Relaxed point defects in HgIn2Te4 (I-4)

Each is one defect in a periodic cell, named by the atoms that it adds and removes. Nearby atoms may have rearranged, and its site needn't be the most stable one. Unless it was free, the lattice is the bulk crystal's, which may come from another functional.

One Te vacancy (Hg8In16Te31, charge +2), relaxed in r2SCAN+rVV10:
55
Lattice="-12.5703 0 0 0 -12.5703 0 -6.2851 -6.2851 12.4561" pbc="T T T"
Hg -12.514 -12.534 0.013
Hg -12.479 -6.179 0.038
Hg -6.737 -6.661 0.394
In -2.761 -2.661 0.417
Te -8.037 -11.123 1.736
Te -1.744 -11.145 1.703
Te -10.82 -7.735 1.709
Te -4.541 -7.71 1.73
Te -10.826 -1.436 1.732
Te -4.708 -1.303 1.74
Te -1.723 -4.822 1.765
Te -8.134 -4.733 1.762
In -12.579 -9.43 3.119
In -6.271 -9.448 3.172
In -12.5 -3.15 3.229
In -6.288 -3.149 3.182
Te -14.299 -13.951 4.48
Te -8.026 -13.927 4.496
Te -10.84 -11.186 4.476
Te -4.478 -11.155 4.5
Te -14.3 -7.665 4.487
Te -8.027 -7.674 4.478
Te -10.816 -4.964 4.546
Te -4.549 -4.902 4.486
In -6.205 -12.568 6.159
In -12.589 -12.525 6.191
Hg -9.469 -9.408 6.199
In -6.296 -6.281 6.192
Hg -9.377 -3.185 6.209
Hg -3.14 -3.136 6.213
Hg -15.663 -9.41 6.277
In -12.581 -6.326 6.255
Te -11.243 -14.332 7.912
Te -4.885 -14.285 7.934
Te -7.687 -10.882 7.903
Te -4.915 -8.002 7.916
Te -13.993 -4.589 7.929
Te -13.927 -10.862 7.994
Te -11.159 -8.033 7.985
Te -7.656 -4.581 7.962
In -9.015 -13.081 8.862
In -15.75 -12.537 9.329
In -15.729 -6.312 9.314
In -9.467 -6.246 9.328
Te -17.457 -17.122 10.667
Te -11.197 -17.044 10.662
Te -14.032 -14.33 10.699
Te -17.488 -10.765 10.666
Te -13.985 -8.045 10.684
Te -7.714 -8.027 10.684
Te -7.622 -14.371 10.854
Hg -12.68 -18.76 12.347
In -15.762 -15.767 12.429
In -9.484 -15.751 12.446
In -15.758 -9.372 12.38

One Te vacancy (Hg8In16Te31, charge -2), loosely relaxed in r2SCAN+rVV10:
55
Lattice="-12.5703 0 0 0 -12.5703 0 -6.2851 -6.2851 12.4561" pbc="T T T"
Hg -5.788 -5.509 0.01
In -9.422 -3.177 0.013
Hg -6.228 -0.035 0.063
Te -1.735 -11.135 1.63
Te -4.546 -7.741 1.629
Te -1.754 -4.888 1.643
Te -8.01 -11.13 1.713
Te -10.858 -7.753 1.692
Te -4.537 -1.555 1.735
Te -10.863 -1.437 1.672
Te -8.032 -4.851 1.774
In -12.609 -3.179 3.041
In -12.609 -9.443 3.114
In -6.219 -9.434 3.076
In -6.368 -3.093 3.204
Te -4.473 -11.21 4.417
Te -7.972 -7.68 4.44
Te -14.289 -13.976 4.464
Te -10.881 -11.17 4.513
Te -14.338 -7.667 4.503
Te -10.852 -4.897 4.461
Te -4.599 -4.864 4.549
Te -8.054 -13.925 4.585
In -12.536 -12.663 6.241
In -6.209 -12.541 6.203
Hg -15.704 -9.472 6.238
Hg -9.291 -9.494 6.222
In -12.558 -6.302 6.194
In -6.284 -6.339 6.245
Hg -15.663 -15.716 6.261
Hg -9.508 -15.715 6.314
Te -13.927 -10.898 7.939
Te -7.511 -10.824 7.895
Te -11.157 -8.066 7.871
Te -4.828 -14.272 7.965
Te -11.116 -14.219 8.027
Te -4.857 -8.02 7.994
Te -7.724 -4.674 7.977
Te -13.885 -4.558 7.965
In -15.627 -6.313 9.327
In -15.655 -12.574 9.4
In -9.488 -6.381 9.375
In -9.721 -12.003 9.615
Te -7.824 -14.228 10.563
Te -17.365 -17.159 10.733
Te -11.166 -17.133 10.731
Te -17.438 -10.835 10.74
Te -13.94 -8.084 10.765
Te -8.042 -8.264 10.862
Te -13.838 -14.015 10.964
Hg -6.389 -6.421 12.346
In -15.623 -15.658 12.418
In -9.375 -15.662 12.352
Hg -6.351 -12.697 12.369
In -9.995 -9.917 12.37

One Hg vacancy (Hg7In16Te32, charge -2), relaxed in r2SCAN+rVV10:
55
Lattice="-12.5703 0 0 0 -12.5703 0 -6.2851 -6.2851 12.4561" pbc="T T T"
Hg -12.551 -6.274 0.032
Hg -6.268 -6.283 0.012
In -9.487 -3.039 0.05
In -3.076 -9.546 0.052
Te -11.129 -1.332 1.444
Te -1.446 -11.25 1.469
Te -8.026 -11.126 1.707
Te -4.521 -7.764 1.696
Te -10.804 -7.73 1.733
Te -1.765 -4.862 1.73
Te -8.037 -4.82 1.693
Te -4.54 -1.461 1.713
In -12.63 -9.476 3.043
In -12.524 -3.098 3.03
In -6.277 -9.447 3.112
In -6.312 -3.119 3.117
Te -14.296 -13.962 4.473
Te -8.059 -13.937 4.481
Te -10.859 -11.163 4.498
Te -4.541 -11.195 4.488
Te -14.301 -7.68 4.467
Te -8.001 -7.681 4.494
Te -10.858 -4.867 4.488
Te -4.593 -4.867 4.52
Hg -15.679 -15.689 6.244
In -12.568 -12.589 6.201
In -6.287 -12.579 6.213
Hg -15.703 -9.417 6.228
Hg -9.426 -9.448 6.242
In -12.568 -6.297 6.19
In -6.288 -6.299 6.241
Hg -9.39 -3.169 6.247
Te -11.141 -14.264 7.945
Te -13.988 -10.905 7.942
Te -11.18 -7.998 7.932
Te -13.95 -4.595 7.931
Te -4.906 -14.308 7.952
Te -7.657 -10.849 7.962
Te -4.849 -7.981 7.956
Te -7.698 -4.621 7.98
In -15.748 -12.587 9.377
In -9.403 -12.564 9.379
In -9.418 -6.366 9.43
In -15.727 -6.223 9.415
Te -11.15 -17.082 10.719
Te -17.435 -10.803 10.731
Te -11.156 -10.808 10.715
Te -13.99 -8.044 10.734
Te -14.016 -14.327 10.752
Te -7.709 -14.319 10.759
Te -17.502 -17.323 10.913
Te -7.66 -7.827 10.951
In -15.799 -15.763 12.4
In -9.369 -9.412 12.4
Hg -12.554 -18.851 12.454

One In vacancy (Hg8In15Te32, charge -3), relaxed in r2SCAN+rVV10:
55
Lattice="-12.5703 0 0 0 -12.5703 0 -6.2851 -6.2851 12.4561" pbc="T T T"
Hg -6.279 -12.566 0.018
In -3.12 -9.459 0.003
Hg -12.552 -12.567 0.059
Te -8.07 -11.163 1.74
Te -4.564 -7.772 1.727
Te -10.823 -7.706 1.691
Te -1.753 -4.881 1.69
Te -7.982 -4.824 1.706
Te -10.832 -1.493 1.735
Te -4.498 -1.418 1.735
Te -1.71 -11.113 1.762
In -6.3 -9.482 3.166
In -12.473 -9.438 3.218
In -12.659 -3.147 3.194
In -6.281 -3.092 3.159
Te -8.048 -13.981 4.528
Te -14.324 -7.666 4.491
Te -8.019 -7.679 4.484
Te -10.841 -4.915 4.503
Te -4.563 -4.852 4.529
Te -4.556 -11.159 4.561
Te -13.987 -13.886 4.704
Te -11.134 -11.239 4.75
Hg -15.658 -15.521 6.127
Hg -9.432 -9.588 6.116
In -6.301 -12.587 6.229
In -12.579 -6.299 6.212
In -6.29 -6.293 6.21
Hg -9.642 -15.664 6.402
Hg -15.478 -9.48 6.41
Te -11.337 -13.875 7.619
Te -13.82 -11.262 7.681
Te -11.147 -8.016 7.915
Te -4.848 -7.996 7.92
Te -13.986 -4.572 7.917
Te -7.728 -4.594 7.919
Te -4.901 -14.302 7.961
Te -7.662 -10.857 7.969
In -9.513 -12.634 9.233
In -15.664 -12.508 9.258
In -15.691 -6.279 9.33
In -9.482 -6.281 9.334
Te -17.437 -17.115 10.727
Te -11.179 -17.055 10.71
Te -14.003 -14.32 10.719
Te -7.752 -14.301 10.719
Te -17.431 -10.809 10.699
Te -11.168 -10.808 10.697
Te -13.975 -8.048 10.709
Te -7.736 -7.995 10.747
In -15.7 -15.71 12.446
Hg -12.54 -12.584 12.434
Hg -6.276 -12.569 12.428
In -15.713 -9.432 12.432
In -9.452 -9.449 12.443

One interstitial Te atom (Hg8In16Te33, charge -2), loosely relaxed in r2SCAN+rVV10:
57
Lattice="-12.5703 0 0 0 -12.5703 0 -6.2851 -6.2851 12.4561" pbc="T T T"
Te -4.103 -0.894 1.306
Te -6.254 -3.093 1.464
Te -8.255 -5.235 1.637
Te -8.024 -11.153 1.673
Te -1.708 -11.153 1.665
Te -4.554 -7.791 1.66
Te -10.754 -7.641 1.671
Te -1.797 -4.798 1.666
Te -10.777 -1.535 1.698
In -12.534 -9.391 3.003
In -6.296 -9.456 3.135
In -12.586 -3.162 3.122
In -5.351 -2.154 4.038
Te -10.87 -11.157 4.449
Te -14.305 -7.694 4.405
Te -14.32 -13.992 4.494
Te -8.029 -7.701 4.509
Te -4.502 -5.107 4.53
Te -10.898 -4.916 4.539
Te -8.267 -13.873 4.618
Te -4.679 -11.226 4.595
In -12.573 -12.563 6.162
Hg -9.44 -9.474 6.22
Hg -3.184 -9.38 6.161
In -12.627 -6.37 6.197
In -6.25 -6.323 6.218
Hg -3.148 -3.313 6.219
Hg -9.492 -15.694 6.285
In -6.515 -12.575 6.315
Te -4.903 -14.303 7.892
Te -14.005 -10.867 7.889
Te -11.179 -8.025 7.944
Te -7.694 -4.602 7.902
Te -11.278 -14.27 7.962
Te -4.897 -8.055 7.97
Te -13.949 -4.669 7.973
Te -7.74 -10.791 8.066
In -15.753 -12.592 9.267
In -9.497 -12.585 9.342
In -15.751 -6.327 9.345
In -9.407 -6.308 9.309
Te -11.116 -16.973 10.506
Te -14.061 -14.441 10.571
Te -17.474 -10.818 10.623
Te -7.619 -8.047 10.608
Te -17.482 -17.128 10.721
Te -7.697 -14.286 10.717
Te -11.211 -10.88 10.724
Te -14.025 -8.02 10.736
Hg -12.566 -18.673 12.275
In -9.45 -9.37 12.34
In -9.416 -15.753 12.373
In -15.738 -15.723 12.407
Hg -12.656 -12.758 12.367
Hg -18.848 -12.5 12.445
In -15.677 -9.579 12.433
Hg -18.813 -6.393 12.449

One interstitial Hg atom (Hg9In16Te32, charge +2), relaxed in r2SCAN+rVV10:
57
Lattice="-12.5703 0 0 0 -12.5703 0 -6.2851 -6.2851 12.4561" pbc="T T T"
Te -4.778 -7.855 1.485
Te -1.515 -4.709 1.474
Te -8.041 -11.179 1.714
Te -1.736 -11.165 1.735
Te -10.776 -7.732 1.736
Te -8.076 -4.851 1.729
Te -10.804 -1.402 1.724
Te -4.546 -1.419 1.733
In -6.386 -3.06 3.05
In -12.469 -9.525 3.053
Hg -3.133 -6.286 3.136
In -6.362 -9.501 3.203
In -12.512 -3.066 3.199
Te -14.31 -13.904 4.477
Te -8.081 -13.91 4.485
Te -10.787 -11.212 4.53
Te -4.566 -11.219 4.497
Te -8.052 -7.664 4.475
Te -10.827 -4.886 4.494
Te -14.126 -7.943 4.746
Te -4.726 -4.63 4.745
Hg -9.398 -15.693 6.249
In -12.55 -12.565 6.229
In -6.315 -12.602 6.225
Hg -9.416 -9.431 6.266
In -6.371 -6.363 6.273
In -12.483 -6.218 6.284
Hg -15.524 -15.522 6.404
Hg -3.315 -9.615 6.411
Te -11.176 -14.295 7.948
Te -4.909 -14.278 7.982
Te -13.95 -10.887 7.98
Te -7.663 -10.864 7.957
Te -11.153 -7.996 7.963
Te -4.914 -7.987 8.005
Te -13.939 -4.593 8.007
Te -7.686 -4.581 7.962
In -9.433 -12.57 9.322
In -15.723 -12.573 9.364
In -15.716 -6.288 9.393
In -9.429 -6.281 9.363
Te -11.176 -10.774 10.641
Te -17.458 -17.082 10.715
Te -11.164 -17.093 10.709
Te -13.997 -14.332 10.712
Te -7.706 -14.344 10.676
Te -17.446 -10.782 10.684
Te -13.981 -8.044 10.739
Te -7.709 -8.029 10.732
Hg -18.668 -12.734 12.31
Hg -12.729 -12.39 12.312
Hg -12.562 -18.838 12.444
In -9.35 -15.793 12.394
In -15.694 -15.744 12.438
In -15.742 -9.411 12.44
In -9.524 -9.357 12.382
Hg -18.831 -6.291 12.447

One interstitial In atom (Hg8In17Te32, charge +3), relaxed in r2SCAN+rVV10:
57
Lattice="-12.5703 0 0 0 -12.5703 0 -6.2851 -6.2851 12.4561" pbc="T T T"
Te -4.771 -7.844 1.488
Te -1.525 -4.722 1.479
Te -8.034 -11.175 1.713
Te -1.741 -11.174 1.737
Te -10.767 -7.725 1.741
Te -8.089 -4.858 1.735
Te -10.811 -1.407 1.724
Te -4.545 -1.409 1.734
In -12.456 -9.539 3.018
In -6.397 -3.051 3.014
In -3.14 -6.284 3.135
In -6.379 -9.517 3.239
In -12.496 -3.054 3.235
Te -14.318 -13.89 4.464
Te -8.073 -13.922 4.485
Te -10.794 -11.202 4.534
Te -4.557 -11.231 4.488
Te -8.066 -7.66 4.47
Te -10.814 -4.892 4.493
Te -14.137 -7.933 4.745
Te -4.715 -4.64 4.747
In -12.554 -12.56 6.229
In -6.312 -12.607 6.226
Hg -9.394 -15.692 6.258
Hg -9.418 -9.431 6.275
In -6.39 -6.399 6.289
In -12.466 -6.188 6.302
Hg -15.471 -15.484 6.431
Hg -3.364 -9.649 6.438
Te -11.182 -14.298 7.942
Te -4.9 -14.285 7.977
Te -13.955 -10.877 7.975
Te -7.657 -10.863 7.952
Te -11.159 -7.994 7.965
Te -4.916 -7.988 8.027
Te -13.935 -4.591 8.027
Te -7.679 -4.587 7.959
In -9.434 -12.571 9.302
In -15.721 -12.572 9.368
In -15.715 -6.286 9.409
In -9.431 -6.279 9.37
Te -11.177 -10.774 10.62
Te -17.458 -17.077 10.718
Te -11.164 -17.079 10.716
Te -13.984 -14.328 10.718
Te -7.703 -14.347 10.652
Te -17.459 -10.785 10.689
Te -13.98 -8.049 10.74
Te -7.71 -8.038 10.738
Hg -18.636 -12.78 12.279
Hg -12.758 -12.346 12.288
Hg -12.567 -18.834 12.434
In -9.316 -15.806 12.377
In -15.688 -15.743 12.436
In -15.747 -9.41 12.436
In -9.557 -9.341 12.365
Hg -18.827 -6.293 12.44

Te in place of one In atom (Hg8In15Te33, charge +1), relaxed in r2SCAN+rVV10:
56
Lattice="-12.5703 0 0 0 -12.5703 0 -6.2851 -6.2851 12.4561" pbc="T T T"
Hg -0.034 -12.581 0.037
In -3.18 -9.549 0.016
In -9.386 -9.356 0.006
Hg -12.463 -6.274 0.045
Te -8.017 -11.125 1.705
Te -4.537 -7.762 1.704
Te -8.056 -4.919 1.684
Te -1.721 -4.847 1.697
Te -10.822 -1.455 1.714
Te -4.492 -1.386 1.687
Te -2.007 -11.453 1.766
Te -10.521 -7.458 1.763
Te -12.633 -9.387 2.94
In -6.297 -3.134 3.012
In -6.293 -9.428 3.131
In -12.574 -3.143 3.124
Te -10.878 -11.116 4.409
Te -14.31 -13.969 4.508
Te -8.033 -13.947 4.477
Te -4.593 -11.166 4.549
Te -8.002 -7.654 4.508
Te -14.371 -7.623 4.485
Te -10.86 -4.863 4.548
Te -4.552 -4.887 4.477
Hg -3.167 -15.718 6.247
In -12.579 -12.586 6.206
In -6.307 -12.611 6.234
In -12.579 -6.262 6.245
In -6.261 -6.261 6.219
Hg -9.361 -15.703 6.256
Hg -15.733 -9.449 6.283
Hg -9.382 -9.379 6.26
Te -11.133 -14.251 7.927
Te -7.719 -10.905 7.945
Te -13.926 -10.845 7.935
Te -11.205 -8.026 7.935
Te -4.893 -14.291 7.97
Te -4.872 -7.961 7.962
Te -13.998 -4.579 7.965
Te -7.664 -4.584 7.97
In -15.696 -12.567 9.323
In -9.436 -6.307 9.323
In -9.411 -12.603 9.441
In -15.742 -6.252 9.432
Te -11.182 -17.099 10.649
Te -13.96 -14.327 10.676
Te -17.46 -10.813 10.66
Te -11.159 -10.794 10.727
Te -14.002 -8.038 10.749
Te -7.682 -8.036 10.692
Te -17.479 -17.049 10.811
Te -7.688 -14.353 10.854
Hg -12.559 -18.831 12.434
Hg -12.537 -12.595 12.431
In -15.746 -9.462 12.424
In -9.394 -9.418 12.423

In in place of one Hg atom (Hg7In17Te32, charge +1), relaxed in r2SCAN+rVV10:
56
Lattice="-12.5703 0 0 0 -12.5703 0 -6.2851 -6.2851 12.4561" pbc="T T T"
Hg -6.266 -12.563 0.016
In -9.402 -9.414 0.023
Hg -6.265 -6.278 0.007
In -3.171 -3.172 0.025
Te -8.02 -11.148 1.724
Te -1.715 -11.134 1.68
Te -10.824 -7.717 1.724
Te -4.532 -7.737 1.722
Te -8.027 -4.855 1.72
Te -1.733 -4.869 1.716
Te -10.847 -1.453 1.686
Te -4.537 -1.436 1.731
In -6.293 -9.426 3.136
In -6.286 -3.148 3.134
In -12.539 -9.42 3.159
In -12.609 -3.157 3.162
Te -8.02 -13.951 4.486
Te -14.318 -13.933 4.488
Te -10.838 -11.193 4.51
Te -4.558 -11.175 4.502
Te -14.31 -7.675 4.478
Te -8.028 -7.653 4.475
Te -10.841 -4.878 4.507
Te -4.555 -4.897 4.499
Hg -15.706 -15.711 6.227
Hg -9.414 -15.695 6.243
In -12.574 -12.582 6.226
In -6.286 -12.574 6.216
Hg -15.689 -9.439 6.237
Hg -9.402 -9.422 6.22
In -12.572 -6.296 6.21
In -6.284 -6.295 6.204
Te -4.874 -14.28 7.941
Te -7.68 -10.866 7.947
Te -11.155 -8 7.936
Te -4.893 -8.015 7.932
Te -13.973 -4.587 7.943
Te -7.661 -4.575 7.938
Te -11.176 -14.29 7.951
Te -13.951 -10.865 7.955
In -15.71 -12.566 9.344
In -9.435 -12.571 9.34
In -15.698 -6.332 9.311
In -9.447 -6.245 9.309
Te -17.436 -17.119 10.733
Te -11.186 -17.093 10.7
Te -13.992 -14.32 10.732
Te -7.702 -14.312 10.722
Te -17.455 -10.809 10.701
Te -11.159 -10.799 10.708
Te -13.971 -8.032 10.731
Te -7.717 -8.006 10.755
In -9.459 -15.695 12.4
In -15.689 -9.467 12.407
In -18.842 -6.283 12.449
Hg -18.836 -12.568 12.453

In in place of one Hg atom (Hg7In17Te32, charge -1), loosely relaxed in r2SCAN+rVV10:
56
Lattice="-12.5703 0 0 0 -12.5703 0 -6.2851 -6.2851 12.4561" pbc="T T T"
Hg -6.237 -12.576 0.034
Hg -12.526 -6.302 0.024
In -9.476 -3.059 0.047
In -3.12 -9.397 0.13
Te -11.063 -1.271 1.496
Te -10.769 -7.772 1.698
Te -4.628 -7.617 1.673
Te -1.7 -4.861 1.726
Te -4.474 -1.492 1.691
Te -7.966 -11.154 1.757
Te -8.063 -4.796 1.753
Te -1.88 -10.979 2.081
In -6.227 -9.396 3.127
In -6.247 -3.158 3.127
In -12.523 -3.08 3.072
In -12.505 -9.381 3.229
Te -8.025 -13.988 4.401
Te -10.772 -4.827 4.432
Te -14.289 -13.999 4.531
Te -4.497 -11.157 4.465
Te -8.005 -7.714 4.531
Te -14.276 -7.602 4.48
Te -4.55 -4.904 4.529
Te -10.802 -11.191 4.553
In -6.35 -12.464 6.128
In -12.554 -6.154 6.137
Hg -9.307 -15.707 6.226
In -12.543 -12.614 6.234
Hg -15.626 -9.412 6.2
In -6.261 -6.328 6.235
Hg -3.196 -15.698 6.311
Hg -9.42 -9.442 6.335
Te -11.093 -14.316 7.937
Te -4.985 -14.239 7.903
Te -13.979 -10.924 7.944
Te -4.805 -8.011 7.946
Te -11.262 -7.948 7.873
Te -13.933 -4.549 7.943
Te -7.676 -10.879 8.023
Te -7.675 -4.66 7.984
In -15.754 -12.634 9.334
In -15.592 -6.323 9.339
In -9.394 -12.619 9.405
In -9.449 -6.395 9.351
Te -7.802 -8.356 10.506
Te -17.278 -17.114 10.635
Te -13.991 -14.365 10.696
Te -11.184 -10.871 10.676
Te -11.048 -17.129 10.79
Te -7.672 -14.381 10.789
Te -17.398 -10.832 10.752
Te -13.936 -8.081 10.781
In -6.797 -18.614 12.183
In -15.653 -15.784 12.439
Hg -12.737 -12.506 12.397
In -9.449 -9.539 12.404
